Relaxed structures from a DFT study of these cases:
- the reaction ZnCl2* + DME(g) → ZnCl2(DME)* (DME = 1,2-dimethoxyethane) at a top Zn atom (originally bonded to 3 O) on bare wurtzite ZnO(10-10)
- the reaction ZnCl2(DME)* + 2 H* (on O) → Zn vacancy holding 2 H + ZnCl2(DME)(g) (DME = 1,2-dimethoxyethane) at a top Zn atom (originally bonded to 3 O) on bare wurtzite ZnO(10-10)
- the reaction Zn* + 2 HCl(g) + DME(g) → Zn vacancy holding 2 H + ZnCl2(DME)(g) (DME = 1,2-dimethoxyethane) at a top Zn atom (originally bonded to 3 O) on bare wurtzite ZnO(10-10)
- the etch reaction ZnO(s) + 2 HCl(g) + DME(g) → ZnCl2(DME)(g) + H2O(g) (DME = 1,2-dimethoxyethane) of bulk ZnO (P63mc)
- a top Zn atom (originally bonded to 3 O) carrying 2 Cl (the surface has 2 H on its O atoms) on bare wurtzite ZnO(10-10)
- a top Zn atom (originally bonded to 3 O) carrying 2 Cl and 1 DME (the surface has 2 H on its O atoms; DME = 1,2-dimethoxyethane) on bare wurtzite ZnO(10-10)

They can include metastable forms and reference structures, such as a clean host or a free molecule. Learned potentials proposed many of the starting structures, and made any amorphous part.

A molecule (C4Cl2H10O2Zn), relaxed in r2SCAN+rVV10:
19
C4Cl2H10O2Zn
Zn 1.491 -0.313 1.091
Cl 3.496 0.09 0.522
Cl 0.227 -1.221 2.567
O 0.522 -1.012 -0.741
C 0.141 -2.39 -0.777
C -0.546 -0.129 -1.073
C -0.027 1.269 -0.843
O 0.351 1.446 0.527
C -0.734 1.834 1.379
H -0.208 -2.647 -1.78
H -0.635 -2.59 -0.036
H 1.032 -2.966 -0.538
H -0.828 -0.266 -2.123
H -1.416 -0.348 -0.441
H 0.883 1.426 -1.424
H -0.773 2.016 -1.124
H -0.328 1.913 2.384
H -1.117 2.802 1.048
H -1.529 1.086 1.382
